Relaxed structures from a DFT study of these cases:
- H2O adsorbed on a full inhibitor layer of pyridine (bound by pyridine → C5H4N* + ½ H2; 4.7 per nm²) on bare Cu(111)
- the reaction C5H4N* + H2O → pyridine + OH* at a full inhibitor layer of pyridine (bound by pyridine → C5H4N* + ½ H2; 4.7 per nm²) on bare Cu(111)

They can include metastable forms and reference structures, such as a clean host or a free molecule. Learned potentials proposed many of the starting structures, and made any amorphous part.

A slab (C35Cu108H30N7O), relaxed in r2SCAN+rVV10 with the first 54 atoms held:
181
Lattice="13.0813 0 0 -6.5407 11.3288 0 0 0 27.5" pbc="T T F"
Cu 2.907 0 6
Cu 7.267 0 6
Cu 11.628 0 6
Cu 0.727 1.259 6
Cu 5.087 1.259 6
Cu 9.448 1.259 6
Cu -1.454 2.518 6
Cu 2.907 2.518 6
Cu 7.267 2.518 6
Cu 0.727 3.776 6
Cu 5.087 3.776 6
Cu 9.448 3.776 6
Cu -1.454 5.035 6
Cu 2.907 5.035 6
Cu 7.267 5.035 6
Cu -3.634 6.294 6
Cu 0.727 6.294 6
Cu 5.087 6.294 6
Cu -1.454 7.553 6
Cu 2.907 7.553 6
Cu 7.267 7.553 6
Cu -3.634 8.811 6
Cu 0.727 8.811 6
Cu 5.087 8.811 6
Cu -5.814 10.07 6
Cu -1.453 10.07 6
Cu 2.907 10.07 6
Cu 1.454 0 8.055
Cu 5.814 0 8.055
Cu 10.174 0 8.055
Cu -0.727 1.259 8.055
Cu 3.634 1.259 8.055
Cu 7.994 1.259 8.055
Cu 1.454 2.518 8.055
Cu 5.814 2.518 8.055
Cu 10.174 2.518 8.055
Cu -0.727 3.776 8.055
Cu 3.634 3.776 8.055
Cu 7.994 3.776 8.055
Cu -2.907 5.035 8.055
Cu 1.454 5.035 8.055
Cu 5.814 5.035 8.055
Cu -0.727 6.294 8.055
Cu 3.634 6.294 8.055
Cu 7.994 6.294 8.055
Cu -2.907 7.553 8.055
Cu 1.454 7.553 8.055
Cu 5.814 7.553 8.055
Cu -5.087 8.811 8.055
Cu -0.727 8.811 8.055
Cu 3.634 8.811 8.055
Cu -2.907 10.07 8.055
Cu 1.454 10.07 8.055
Cu 5.814 10.07 8.055
Cu 6.543 1.239 10.049
Cu 0.004 0.018 10.102
Cu 8.708 0.008 10.135
Cu 2.174 1.247 10.053
Cu 10.901 1.24 10.14
Cu 8.742 2.498 10.103
Cu 2.185 3.76 10.137
Cu 6.52 3.774 10.13
Cu 10.898 3.772 10.053
Cu 0.001 5.012 10.099
Cu 4.359 5 10.09
Cu 8.712 5.011 10.138
Cu -2.214 6.307 10.109
Cu 2.159 6.277 10.073
Cu 8.7 7.528 10.052
Cu -0.016 7.559 10.099
Cu 4.377 7.553 10.094
Cu -2.175 8.786 10.13
Cu 2.161 8.807 10.074
Cu 6.534 8.788 10.142
Cu -4.393 10.051 10.075
Cu 4.388 10.06 10.105
Cu -2.167 11.308 10.092
Cu -0.005 2.511 10.162
Cu 4.36 2.489 10.15
Cu 6.52 6.266 10.153
Cu -0.016 10.05 10.15
Cu 7.294 2.478 12.038
Cu 2.891 7.563 12.04
Cu -3.642 11.272 12.04
Cu -1.483 5.071 12.054
Cu 2.885 5.099 12.126
Cu 0.695 6.314 12.104
Cu -3.691 8.801 12.062
Cu 2.94 10.044 12.069
Cu -5.803 10.1 12.143
Cu 7.235 0 12.193
Cu 11.695 0.037 12.167
Cu 9.409 1.136 12.218
Cu 5.152 1.211 12.153
Cu 0.794 1.273 12.205
Cu 2.925 2.4 12.152
Cu -1.464 2.591 12.162
Cu 5.076 3.657 12.229
Cu 9.506 3.772 12.163
Cu 0.696 3.888 12.212
Cu 7.249 4.901 12.209
Cu 5.028 6.258 12.159
Cu 9.413 6.337 12.17
Cu -1.48 7.492 12.249
Cu 7.284 7.535 12.171
Cu 5.081 8.723 12.213
Cu 0.812 8.842 12.176
Cu -1.559 9.957 12.197
C 6.041 0.375 13.835
C 1.794 2.134 13.84
C 10.405 2.917 13.82
C 4.058 5.519 13.792
C 8.085 6.784 13.846
C 5.618 10.697 13.936
C -0.629 7.505 14.012
N 9.751 1.741 14.081
N 1.174 3.34 14.058
N 4.579 4.281 14.072
N 7.666 5.496 14.067
N 0.493 8.286 14.055
N 5.489 9.341 14.072
N -1.319 10.63 14.061
H 3.147 7.26 14.643
H -1.672 4.577 14.714
H 2.723 0.459 14.8
H 7.16 1.928 14.789
H -4.267 8.564 14.792
C 10.868 3.662 14.915
C 3.573 6.289 14.863
C 6.515 1.074 14.958
H -0.608 1.203 15.008
C 2.223 1.409 14.966
C 8.498 7.538 14.957
C 12.368 0.128 15.096
H 1.989 9.213 15.12
H -2.039 6.445 15.236
C -1.117 7.012 15.235
C 1.116 8.569 15.203
C 9.573 1.303 15.325
C 0.982 3.82 15.286
C 4.628 3.826 15.325
C 7.685 4.959 15.286
H 5.553 7.663 15.263
C 5.602 8.744 15.262
C -1.679 10.267 15.29
H 9.086 0.339 15.427
H 7.374 3.923 15.359
H 0.523 4.801 15.352
H -2.323 9.397 15.36
H 5.005 2.82 15.453
C 6.177 0.684 16.245
C 1.998 1.887 16.25
C 10.643 3.239 16.217
C 3.668 5.84 16.171
C 8.486 6.997 16.236
C 5.864 10.854 16.345
C 9.979 2.037 16.433
C 1.361 3.111 16.416
C 4.214 4.584 16.409
C 8.079 5.678 16.405
C -0.47 7.287 16.431
C 0.677 8.078 16.421
C 5.764 9.467 16.435
C -1.218 10.927 16.423
H -3.632 10.536 16.783
H -5.058 10.029 16.903
H 3.31 6.456 16.989
H 6.571 1.221 17.102
H 2.311 1.314 17.116
H -2.091 3.837 17.055
H -4.288 7.605 17.081
H 12.526 0.13 17.238
H 1.204 8.331 17.332
H 9.803 1.653 17.43
H 1.183 3.528 17.4
H 4.29 4.176 17.41
H 8.07 5.206 17.38
H -0.867 6.908 17.367
H 5.819 8.948 17.385
O -4.219 10.061 17.381
H -1.498 10.578 17.409

A slab (C35Cu108H30N7O), relaxed in r2SCAN+rVV10 with the first 54 atoms held:
181
Lattice="13.0813 0 0 -6.5407 11.3288 0 0 0 27.5" pbc="T T F"
Cu 2.907 0 6
Cu 7.267 0 6
Cu 11.628 0 6
Cu 0.727 1.259 6
Cu 5.087 1.259 6
Cu 9.448 1.259 6
Cu -1.454 2.518 6
Cu 2.907 2.518 6
Cu 7.267 2.518 6
Cu 0.727 3.776 6
Cu 5.087 3.776 6
Cu 9.448 3.776 6
Cu -1.454 5.035 6
Cu 2.907 5.035 6
Cu 7.267 5.035 6
Cu -3.634 6.294 6
Cu 0.727 6.294 6
Cu 5.087 6.294 6
Cu -1.454 7.553 6
Cu 2.907 7.553 6
Cu 7.267 7.553 6
Cu -3.634 8.811 6
Cu 0.727 8.811 6
Cu 5.087 8.811 6
Cu -5.814 10.07 6
Cu -1.453 10.07 6
Cu 2.907 10.07 6
Cu 1.454 0 8.055
Cu 5.814 0 8.055
Cu 10.174 0 8.055
Cu -0.727 1.259 8.055
Cu 3.634 1.259 8.055
Cu 7.994 1.259 8.055
Cu 1.454 2.518 8.055
Cu 5.814 2.518 8.055
Cu 10.174 2.518 8.055
Cu -0.727 3.776 8.055
Cu 3.634 3.776 8.055
Cu 7.994 3.776 8.055
Cu -2.907 5.035 8.055
Cu 1.454 5.035 8.055
Cu 5.814 5.035 8.055
Cu -0.727 6.294 8.055
Cu 3.634 6.294 8.055
Cu 7.994 6.294 8.055
Cu -2.907 7.553 8.055
Cu 1.454 7.553 8.055
Cu 5.814 7.553 8.055
Cu -5.087 8.811 8.055
Cu -0.727 8.811 8.055
Cu 3.634 8.811 8.055
Cu -2.907 10.07 8.055
Cu 1.454 10.07 8.055
Cu 5.814 10.07 8.055
Cu 2.177 1.247 10.048
Cu 0.004 0.018 10.096
Cu 8.705 0.008 10.136
Cu 6.544 1.24 10.053
Cu 10.899 1.241 10.137
Cu 8.742 2.498 10.103
Cu 2.184 3.76 10.137
Cu 6.525 3.777 10.133
Cu 10.899 3.771 10.053
Cu 0.003 5.008 10.104
Cu 4.361 5.001 10.092
Cu 8.712 5.009 10.136
Cu -2.209 6.305 10.104
Cu 2.161 6.275 10.073
Cu 8.697 7.527 10.052
Cu -0.016 7.558 10.1
Cu 4.377 7.553 10.095
Cu -2.176 8.784 10.129
Cu 2.159 8.806 10.073
Cu 6.53 8.79 10.143
Cu -4.395 10.049 10.077
Cu 4.384 10.06 10.103
Cu -2.165 11.31 10.091
Cu -0.004 2.513 10.16
Cu 4.367 2.492 10.151
Cu 6.52 6.266 10.155
Cu -0.017 10.051 10.151
Cu 7.298 2.48 12.043
Cu 2.885 7.56 12.036
Cu -3.643 11.271 12.033
Cu 2.935 2.405 12.14
Cu -1.478 5.067 12.056
Cu 2.891 5.088 12.125
Cu 0.696 6.308 12.105
Cu 9.417 6.329 12.148
Cu -3.697 8.795 12.065
Cu 2.931 10.045 12.067
Cu -5.811 10.108 12.146
Cu 7.232 0 12.205
Cu 11.695 0.039 12.157
Cu 9.408 1.137 12.216
Cu 5.155 1.212 12.159
Cu 0.797 1.277 12.189
Cu -1.46 2.586 12.16
Cu 5.095 3.665 12.234
Cu 9.512 3.769 12.166
Cu 0.7 3.881 12.237
Cu 7.268 4.912 12.218
Cu 5.026 6.267 12.164
Cu -1.482 7.488 12.248
Cu 7.269 7.546 12.168
Cu 5.063 8.731 12.218
Cu 0.807 8.84 12.175
Cu -1.566 9.957 12.19
C 1.837 2.112 13.821
C 10.412 2.907 13.82
C 4.069 5.523 13.79
C 6.047 0.345 13.85
C 7.986 6.865 13.867
C 5.627 10.697 13.925
C -0.631 7.507 14.011
N 9.754 1.732 14.081
N 1.188 3.294 14.085
N 4.637 4.308 14.083
N 7.7 5.538 14.074
N 0.479 8.302 14.056
N 5.435 9.353 14.081
N -1.345 10.621 14.055
H 3.012 7.198 14.611
H 2.794 0.413 14.716
H -1.639 4.55 14.713
H 7.165 1.878 14.836
C 3.479 6.247 14.841
H -4.479 8.686 14.818
C 2.282 1.347 14.913
C 10.898 3.638 14.915
C 6.499 1.037 14.985
H -0.52 1.203 14.966
C 8.407 7.629 14.971
C 12.421 0.134 15.071
H 1.957 9.255 15.124
H -2.03 6.426 15.231
C -1.119 7.012 15.234
C 1.09 8.603 15.207
C 9.589 1.286 15.323
C 0.978 3.707 15.335
C 4.657 3.845 15.334
H 7.651 3.91 15.334
C 7.86 4.973 15.271
H 5.404 7.695 15.299
C 5.52 8.772 15.281
H -2.446 9.435 15.319
C -1.763 10.276 15.27
H 9.095 0.326 15.425
H 0.493 4.671 15.447
H 5.092 2.865 15.473
C 3.494 5.767 16.141
C 2.046 1.76 16.215
C 10.693 3.202 16.217
C 8.547 7.053 16.225
C 6.107 0.66 16.261
C 5.925 10.872 16.325
C 10.021 2.005 16.432
C 1.373 2.957 16.435
C 4.116 4.548 16.399
C 8.285 5.693 16.381
C -0.484 7.305 16.432
C 0.649 8.117 16.425
C 5.751 9.498 16.44
C -1.325 10.931 16.413
H 3.004 6.328 16.933
H 2.383 1.154 17.05
H 6.481 1.195 17.13
H -2.019 3.787 17.054
H -4.218 7.653 17.073
H 12.644 0.153 17.205
H 8.419 5.188 17.331
H 1.165 8.387 17.339
H 9.858 1.612 17.428
H 1.179 3.325 17.435
H 4.143 4.119 17.393
H -0.879 6.923 17.369
H 5.805 8.981 17.39
H -1.665 10.608 17.389
H 6.542 6.484 17.646
H 5.064 6.412 17.907
O 5.886 6.687 18.324

A slab (C30Cu108H25N6O), relaxed in r2SCAN+rVV10 with the first 54 atoms held:
170
Lattice="13.0813 0 0 -6.5407 11.3288 0 0 0 27.5" pbc="T T F"
Cu 2.907 0 6
Cu 7.267 0 6
Cu 11.628 0 6
Cu 0.727 1.259 6
Cu 5.087 1.259 6
Cu 9.448 1.259 6
Cu -1.454 2.518 6
Cu 2.907 2.518 6
Cu 7.267 2.518 6
Cu 0.727 3.776 6
Cu 5.087 3.776 6
Cu 9.448 3.776 6
Cu -1.454 5.035 6
Cu 2.907 5.035 6
Cu 7.267 5.035 6
Cu -3.634 6.294 6
Cu 0.727 6.294 6
Cu 5.087 6.294 6
Cu -1.454 7.553 6
Cu 2.907 7.553 6
Cu 7.267 7.553 6
Cu -3.634 8.811 6
Cu 0.727 8.811 6
Cu 5.087 8.811 6
Cu -5.814 10.07 6
Cu -1.453 10.07 6
Cu 2.907 10.07 6
Cu 1.454 0 8.055
Cu 5.814 0 8.055
Cu 10.174 0 8.055
Cu -0.727 1.259 8.055
Cu 3.634 1.259 8.055
Cu 7.994 1.259 8.055
Cu 1.454 2.518 8.055
Cu 5.814 2.518 8.055
Cu 10.174 2.518 8.055
Cu -0.727 3.776 8.055
Cu 3.634 3.776 8.055
Cu 7.994 3.776 8.055
Cu -2.907 5.035 8.055
Cu 1.454 5.035 8.055
Cu 5.814 5.035 8.055
Cu -0.727 6.294 8.055
Cu 3.634 6.294 8.055
Cu 7.994 6.294 8.055
Cu -2.907 7.553 8.055
Cu 1.454 7.553 8.055
Cu 5.814 7.553 8.055
Cu -5.087 8.811 8.055
Cu -0.727 8.811 8.055
Cu 3.634 8.811 8.055
Cu -2.907 10.07 8.055
Cu 1.454 10.07 8.055
Cu 5.814 10.07 8.055
Cu 6.539 1.231 10.046
Cu 8.713 0.01 10.137
Cu 2.183 1.231 10.077
Cu 10.899 1.241 10.142
Cu -0.031 2.514 10.087
Cu 4.373 2.49 10.106
Cu 8.744 2.5 10.107
Cu 2.187 3.776 10.076
Cu 6.519 3.771 10.117
Cu 10.891 3.775 10.058
Cu -0.016 5.034 10.071
Cu 4.358 5.012 10.103
Cu 8.707 5.017 10.142
Cu -2.213 6.3 10.128
Cu 2.165 6.284 10.079
Cu 8.711 7.544 10.083
Cu -0.013 7.556 10.111
Cu 4.384 7.554 10.111
Cu 2.165 8.805 10.078
Cu -0.012 10.05 10.142
Cu -4.373 10.053 10.107
Cu 4.38 10.052 10.102
Cu -2.187 11.297 10.117
Cu 6.541 11.31 10.086
Cu 6.516 6.272 10.157
Cu -2.18 8.783 10.156
Cu 6.547 8.793 10.173
Cu 7.288 2.471 12.032
Cu 5.133 1.231 12.127
Cu 0.713 1.338 12.073
Cu 2.87 2.513 12.071
Cu 0.735 3.79 12.105
Cu -1.445 5.049 12.072
Cu 2.851 5.056 12.126
Cu 0.705 6.251 12.122
Cu 2.891 7.541 12.054
Cu -3.654 8.777 12.126
Cu 2.933 10.042 12.07
Cu 7.256 0.011 12.186
Cu 11.665 0.028 12.155
Cu 2.888 0.082 12.153
Cu 9.424 1.158 12.228
Cu -1.43 2.597 12.171
Cu 5.058 3.657 12.184
Cu 9.523 3.769 12.174
Cu 7.227 4.881 12.187
Cu 5.02 6.255 12.208
Cu 9.424 6.313 12.206
Cu 7.299 7.49 12.188
Cu 5.079 8.717 12.232
Cu 0.817 8.825 12.164
Cu -1.515 9.98 12.189
Cu -5.833 10.114 12.176
Cu -1.453 7.478 12.26
O -4.345 10.175 13.577
C 6.136 0.413 13.82
C 10.491 2.934 13.838
C 4.148 5.529 13.842
C 8.175 6.626 13.866
C 5.674 10.706 13.909
N 4.395 4.186 13.99
C -0.625 7.56 14.032
N 0.488 8.348 14.049
N -1.29 10.721 14.042
N 9.81 1.772 14.087
N 7.526 5.433 14.064
N 5.471 9.364 14.09
H -4.704 10.493 14.414
H 7.229 2.004 14.748
H -1.501 4.542 14.75
H 3.265 7.243 14.786
H -0.281 1.203 14.882
C 6.538 1.188 14.921
C -2.082 3.648 14.939
C 3.486 6.187 14.897
H -3.972 8.271 14.864
C 12.631 0.139 15.015
C 8.611 7.321 15.006
H 4.158 2.44 15.06
C 3.977 3.508 15.069
H 1.979 9.322 15.076
C 1.107 8.682 15.185
C 9.646 1.31 15.327
H 6.763 4.004 15.329
C 7.303 4.943 15.28
H -1.996 6.479 15.283
C -1.101 7.087 15.266
H 5.55 7.702 15.307
C 5.686 8.778 15.272
H -2.481 9.656 15.331
C -1.774 10.473 15.258
H 9.13 0.36 15.417
C 3.095 5.503 16.037
C 3.335 4.133 16.122
C 6.067 0.914 16.195
C 10.783 3.202 16.234
C 8.395 6.811 16.279
C 6.275 10.872 16.255
C 10.096 2.009 16.438
C 7.724 5.603 16.427
C 0.663 8.241 16.419
C 6.077 9.499 16.389
C -1.387 11.207 16.371
C -0.465 7.423 16.452
H 2.574 6.024 16.833
H 6.394 1.512 17.041
H 3.012 3.551 16.977
H 0.037 0.14 17.109
H -1.92 3.77 17.078
H 8.741 7.358 17.151
H 1.181 8.538 17.323
H 6.235 8.989 17.331
H -1.787 10.961 17.347
H 9.93 1.609 17.431
H 7.529 5.173 17.402
H -0.853 7.064 17.401
